Relaxed structures from a DFT study of these cases:
- tetrakis(ethylmethylamido)hafnium adsorbed on bare C54-TiSi2(001)
- the reaction Hf(NEtMe)4 → Hf(NEtMe)3* + NEtMe* (with further changes of bonds; Hf(NEtMe)4 = tetrakis(ethylmethylamido)hafnium) on bare C54-TiSi2(001)
- the reaction Hf(NEtMe)4 → C12H31HfN4* + H* (by C-H scission, with further changes of bonds; Hf(NEtMe)4 = tetrakis(ethylmethylamido)hafnium) on bare C54-TiSi2(001)

They can include metastable forms and reference structures, such as a clean host or a free molecule. Learned potentials proposed many of the starting structures, and made any amorphous part.

A slab (C12H32HfN4Si64Ti32), relaxed in r2SCAN+rVV10 with the first 48 atoms held:
145
Lattice="12.5473 0 0 -1.763 12.492 0 0 0 30" pbc="T T F"
Si 4.962 0.254 6
Ti 2.242 0.781 6
Si 12.07 1.307 6
Si 9.447 1.816 6
Ti 6.727 2.342 6
Si 4.008 2.869 6
Si 1.384 3.377 6
Ti 11.212 3.904 6
Si 8.493 4.43 6
Si 5.869 4.939 6
Ti 3.15 5.465 6
Si 0.43 5.992 6
Si 10.354 6.5 6
Ti 7.634 7.027 6
Si 4.915 7.553 6
Si 2.292 8.062 6
Ti -0.428 8.588 6
Si 9.4 9.115 6
Si 6.776 9.623 6
Ti 4.057 10.15 6
Si 1.338 10.676 6
Si -1.286 11.184 6
Ti 8.542 11.711 6
Si 5.822 12.238 6
Ti 0 0 8.127
Si 9.828 0.527 8.127
Si 7.204 1.035 8.127
Ti 4.485 1.562 8.127
Si 1.765 2.088 8.127
Si 11.689 2.596 8.127
Ti 8.97 3.123 8.127
Si 6.25 3.65 8.127
Si 3.627 4.158 8.127
Ti 0.907 4.684 8.127
Si 10.735 5.211 8.127
Si 8.112 5.719 8.127
Ti 5.392 6.246 8.127
Si 2.673 6.773 8.127
Si 0.049 7.281 8.127
Ti 9.877 7.808 8.127
Si 7.158 8.334 8.127
Si 4.534 8.842 8.127
Ti 1.814 9.369 8.127
Si -0.905 9.896 8.127
Si 9.019 10.404 8.127
Ti 6.299 10.93 8.127
Si 3.58 11.457 8.127
Si 0.956 11.965 8.127
Si 3.605 0.478 10.211
Ti 7.171 4.685 10.238
Si 8.971 6.739 10.235
Si 0.858 8.366 10.25
Si 0.934 1.017 10.329
Ti 10.753 1.551 10.274
Si 8.034 2.135 10.29
Si 5.398 2.619 10.253
Si -0.011 3.626 10.277
Si 9.9 4.126 10.257
Si 4.439 5.253 10.281
Si 1.812 5.75 10.267
Ti 11.649 6.273 10.271
Si 6.331 7.232 10.286
Ti 3.608 7.798 10.257
Si 10.772 8.903 10.299
Ti 8.071 9.375 10.324
Si 5.39 9.858 10.253
Si 2.749 10.342 10.289
Ti 0.025 10.937 10.276
Si 7.207 11.995 10.256
Ti 4.515 12.488 10.337
Ti 2.695 3.155 10.385
Si 9.847 11.476 10.362
Si 3.254 1.569 12.262
Si 10.319 2.906 12.347
Si -0.355 4.91 12.303
Si 8.553 7.828 12.319
Si 0.595 9.605 12.336
Si 7.501 10.865 12.347
Ti 8.423 0.813 12.411
Si 5.779 1.521 12.39
Si 7.648 3.486 12.435
Ti 4.919 3.965 12.355
Ti 9.492 5.434 12.376
Ti 1.259 7.058 12.379
Si 11.125 7.671 12.374
Ti 5.871 8.512 12.373
Si 4.991 10.948 12.388
Ti 2.385 11.697 12.374
Si 11.25 0.388 12.522
Ti 0.571 2.375 12.492
Si 6.798 5.881 12.461
Si 3.906 6.552 12.483
Si 3.174 8.97 12.489
Si -0.451 12.239 12.457
Si 2.121 4.613 12.582
Ti 10.282 10.201 12.609
H 3.815 2.971 14.199
N 1.808 3.69 14.175
H 9.057 0.348 14.518
H 1.289 11.431 14.579
H -0.158 4.199 14.733
N 10.283 10.252 14.817
H 10.362 2.484 14.931
C 3.017 3.278 14.894
H 8.629 7.987 14.89
Hf -1.683 12.383 14.853
H 8.031 1.766 15.019
H 1.001 6.342 14.974
H 8.21 10.541 14.959
H -0.229 9.723 15.09
C 0.84 4.189 15.18
C 8.81 1.062 15.329
H 11.2 8.386 15.315
H 3.932 0.178 15.531
H 2.82 2.392 15.503
H 3.413 4.081 15.526
C -1.212 9.461 15.484
C 8.994 10.04 15.533
C 1.371 11.909 15.569
C 10.095 1.786 15.729
C 1.135 5.572 15.745
C 8.597 8.594 15.797
N 0.093 12.484 15.945
N 11.212 0.889 15.959
H 0.804 3.448 15.987
H 8.4 0.442 16.129
H 2.15 5.667 16.133
H 7.573 8.57 16.179
H 1.706 11.114 16.249
H 9.238 8.122 16.542
H 9.037 10.539 16.511
H 9.905 2.393 16.628
H 0.437 5.803 16.553
H -1.207 9.647 16.569
C 1.963 0.646 17.247
C 11.209 0.38 17.322
H 2.833 1.324 17.252
H 1.087 1.282 17.398
H 10.222 12.106 17.462
H 8.492 12.401 17.596
H 11.416 1.171 18.058
H 1.265 11.602 18.372
C 0.344 12.184 18.433
H -0.491 11.481 18.477
H 2.132 0.252 19.371

A slab (C12H32HfN4Si64Ti32), relaxed in r2SCAN+rVV10 with the first 48 atoms held:
145
Lattice="12.5473 0 0 -1.763 12.492 0 0 0 30" pbc="T T F"
Si 4.962 0.254 6
Ti 2.242 0.781 6
Si 12.07 1.307 6
Si 9.447 1.816 6
Ti 6.727 2.342 6
Si 4.008 2.869 6
Si 1.384 3.377 6
Ti 11.212 3.904 6
Si 8.493 4.43 6
Si 5.869 4.939 6
Ti 3.15 5.465 6
Si 0.43 5.992 6
Si 10.354 6.5 6
Ti 7.634 7.027 6
Si 4.915 7.553 6
Si 2.292 8.062 6
Ti -0.428 8.588 6
Si 9.4 9.115 6
Si 6.776 9.623 6
Ti 4.057 10.15 6
Si 1.338 10.676 6
Si -1.286 11.184 6
Ti 8.542 11.711 6
Si 5.822 12.238 6
Ti 0 0 8.127
Si 9.828 0.527 8.127
Si 7.204 1.035 8.127
Ti 4.485 1.562 8.127
Si 1.765 2.088 8.127
Si 11.689 2.596 8.127
Ti 8.97 3.123 8.127
Si 6.25 3.65 8.127
Si 3.627 4.158 8.127
Ti 0.907 4.684 8.127
Si 10.735 5.211 8.127
Si 8.112 5.719 8.127
Ti 5.392 6.246 8.127
Si 2.673 6.773 8.127
Si 0.049 7.281 8.127
Ti 9.877 7.808 8.127
Si 7.158 8.334 8.127
Si 4.534 8.842 8.127
Ti 1.814 9.369 8.127
Si -0.905 9.896 8.127
Si 9.019 10.404 8.127
Ti 6.299 10.93 8.127
Si 3.58 11.457 8.127
Si 0.956 11.965 8.127
Si 3.599 0.455 10.232
Si 9.901 4.173 10.239
Si 1.824 5.756 10.243
Ti 3.599 7.801 10.22
Si 10.798 8.867 10.245
Si 5.376 9.887 10.243
Ti 0.023 10.907 10.238
Si 0.938 0.961 10.271
Ti 10.787 1.557 10.294
Si 8.045 2.1 10.341
Ti 2.679 3.116 10.348
Si 0.002 3.652 10.254
Ti 7.187 4.707 10.25
Si 4.467 5.227 10.322
Ti -0.878 6.253 10.321
Si 8.952 6.772 10.259
Si 6.325 7.262 10.27
Si 0.868 8.38 10.288
Ti 8.068 9.395 10.329
Si 2.769 10.34 10.296
Si 9.819 11.462 10.254
Si 7.198 12.029 10.314
Ti 6.265 0.004 10.354
Si 5.394 2.631 10.356
Si 3.137 1.516 12.317
Ti 0.526 2.303 12.321
Si 10.277 2.998 12.302
Si 2.18 4.655 12.343
Si 11.398 0.162 12.356
Si 7.635 3.496 12.404
Si -0.326 4.768 12.408
Ti 9.517 5.485 12.394
Si 6.695 6.027 12.368
Si 4.044 6.619 12.412
Ti 1.301 7.077 12.384
Si 11.168 7.734 12.358
Si 8.601 7.922 12.369
Ti 5.877 8.585 12.366
Si 3.217 8.956 12.448
Ti 10.259 10.147 12.387
Si 7.487 10.849 12.399
Si 4.832 10.971 12.415
Ti 2.308 11.643 12.407
Si 5.736 1.426 12.48
Si 0.41 9.713 12.463
Si -0.397 12.073 12.488
Ti 8.451 0.873 12.626
Ti 4.938 3.986 12.623
H 3.777 11.5 13.643
H 9.619 4.487 14.274
H 3.33 2.448 14.669
H 4.38 0.61 14.818
N 8.37 0.936 14.833
Hf 6.813 2.639 14.757
N 4.858 3.911 14.83
H 10.026 2.226 14.919
H 8.73 5.947 14.887
H 4.336 5.963 14.943
H 10.434 0.518 15.017
H 5.3 11.767 14.981
H 2.75 4.056 15.088
C 3.571 3.342 15.247
C 9.145 4.956 15.163
H 7.002 11.379 15.249
H 5.998 5.598 15.342
C 9.714 1.278 15.363
C 6.225 12.135 15.422
C 4.974 5.246 15.48
N 8.088 4.048 15.562
H 11.058 5.765 15.707
C 4.672 0.524 15.863
H 1.311 11.649 16.137
N 5.644 1.276 16.241
C 10.277 5.157 16.166
H 3.562 3.058 16.309
H 10.714 4.198 16.453
H 6.07 12.207 16.505
C 2.153 12.047 16.701
C 9.835 1.384 16.879
C 7.646 4.285 16.922
C 4.564 5.325 16.952
H 2.792 11.205 16.989
H 10.849 1.702 17.135
H 6.766 3.667 17.145
H 3.481 5.29 17.07
H 7.333 5.326 17.093
H 9.939 5.669 17.069
H 9.145 2.127 17.28
H 9.659 0.431 17.381
H 4.906 6.279 17.361
H 3.554 0.015 17.624
C 6.048 1.207 17.645
H 4.989 4.529 17.567
H 8.402 4.035 17.68
H 7.076 1.548 17.751
H 5.981 0.193 18.043
H 5.405 1.857 18.247

A slab (C12H32HfN4Si64Ti32), relaxed in r2SCAN+rVV10 with the first 48 atoms held:
145
Lattice="12.5473 0 0 -1.763 12.492 0 0 0 30" pbc="T T F"
Si 4.962 0.254 6
Ti 2.242 0.781 6
Si 12.07 1.307 6
Si 9.447 1.816 6
Ti 6.727 2.342 6
Si 4.008 2.869 6
Si 1.384 3.377 6
Ti 11.212 3.904 6
Si 8.493 4.43 6
Si 5.869 4.939 6
Ti 3.15 5.465 6
Si 0.43 5.992 6
Si 10.354 6.5 6
Ti 7.634 7.027 6
Si 4.915 7.553 6
Si 2.292 8.062 6
Ti -0.428 8.588 6
Si 9.4 9.115 6
Si 6.776 9.623 6
Ti 4.057 10.15 6
Si 1.338 10.676 6
Si -1.286 11.184 6
Ti 8.542 11.711 6
Si 5.822 12.238 6
Ti 0 0 8.127
Si 9.828 0.527 8.127
Si 7.204 1.035 8.127
Ti 4.485 1.562 8.127
Si 1.765 2.088 8.127
Si 11.689 2.596 8.127
Ti 8.97 3.123 8.127
Si 6.25 3.65 8.127
Si 3.627 4.158 8.127
Ti 0.907 4.684 8.127
Si 10.735 5.211 8.127
Si 8.112 5.719 8.127
Ti 5.392 6.246 8.127
Si 2.673 6.773 8.127
Si 0.049 7.281 8.127
Ti 9.877 7.808 8.127
Si 7.158 8.334 8.127
Si 4.534 8.842 8.127
Ti 1.814 9.369 8.127
Si -0.905 9.896 8.127
Si 9.019 10.404 8.127
Ti 6.299 10.93 8.127
Si 3.58 11.457 8.127
Si 0.956 11.965 8.127
Si 3.575 0.494 10.223
Ti 7.172 4.682 10.24
Si 1.805 5.761 10.248
Si 8.98 6.727 10.234
Ti 3.612 7.809 10.24
Si 5.399 9.854 10.25
Ti 10.757 1.551 10.269
Si 8.031 2.138 10.295
Si 5.39 2.632 10.252
Ti 2.702 3.129 10.338
Si 0.002 3.6 10.286
Si 9.918 4.112 10.264
Si 4.445 5.261 10.28
Ti 11.662 6.254 10.305
Si 6.339 7.229 10.278
Si 0.857 8.384 10.265
Si 10.781 8.897 10.304
Ti 8.079 9.366 10.321
Si 2.751 10.346 10.277
Ti 0.021 10.944 10.276
Si 7.211 11.994 10.25
Si 0.93 1.012 10.373
Si 9.846 11.479 10.379
Ti 4.509 12.49 10.35
Si 3.253 1.593 12.304
Si -0.342 4.827 12.346
Si 8.573 7.825 12.316
Si 7.526 10.854 12.333
Ti 8.369 0.777 12.408
Si 5.753 1.55 12.393
Si 10.195 2.843 12.362
Ti 4.882 3.972 12.366
Si 2.216 4.683 12.358
Ti 9.506 5.424 12.377
Ti 1.28 7.079 12.384
Si 11.125 7.676 12.386
Ti 5.9 8.51 12.366
Si 0.603 9.659 12.37
Si 5.015 10.921 12.39
Ti 2.408 11.698 12.351
Si 11.136 0.37 12.511
Si 7.61 3.499 12.459
Si 6.805 5.864 12.469
Si 3.978 6.632 12.467
Si 3.179 9.004 12.464
Si -0.339 12.16 12.529
Ti 0.492 2.334 12.617
Ti 10.293 10.179 12.65
H 8.819 0.066 14.482
N 0.755 2.284 14.75
H 2.773 1.613 14.793
H 8.537 7.984 14.813
N 10.211 10.269 14.771
H 7.776 1.501 14.897
H 10.093 2.175 14.949
H 2.576 3.372 14.936
H 8.135 10.553 14.947
Hf 12.518 0.087 15.02
H 11.544 3.424 14.968
H -0.315 9.685 15.03
H 1.132 11.399 14.967
H 0.477 4.344 15.076
C 2.147 2.396 15.22
C 8.523 0.788 15.268
H 11.08 8.378 15.255
C 0.002 3.401 15.387
C -1.299 9.448 15.427
C 8.928 10.031 15.489
C 8.521 8.581 15.727
C 9.772 1.516 15.756
H 8.036 0.181 16.033
C 1.052 11.631 16.034
N 10.87 0.638 16.129
H 7.5 8.563 16.117
H 2.217 2.305 16.307
N -0.256 12.18 16.34
H 1.849 12.349 16.288
H 9.162 8.088 16.458
H -1.282 9.633 16.51
H 8.988 10.493 16.479
H 9.509 2.165 16.607
H 1.264 10.7 16.576
C -0.097 3.407 16.908
H 11.867 4.281 17.209
H 11.943 2.518 17.279
H 0.877 3.486 17.393
C 10.669 0.141 17.481
H 7.945 12.112 17.591
C 1.467 0.16 17.72
H 9.685 11.927 17.773
H 0.587 0.791 17.863
H 2.335 0.815 17.905
H 10.68 0.964 18.214
H -1.149 10.875 18.64
H 0.611 10.94 18.717
C -0.295 11.544 18.771
H -0.349 11.973 19.774
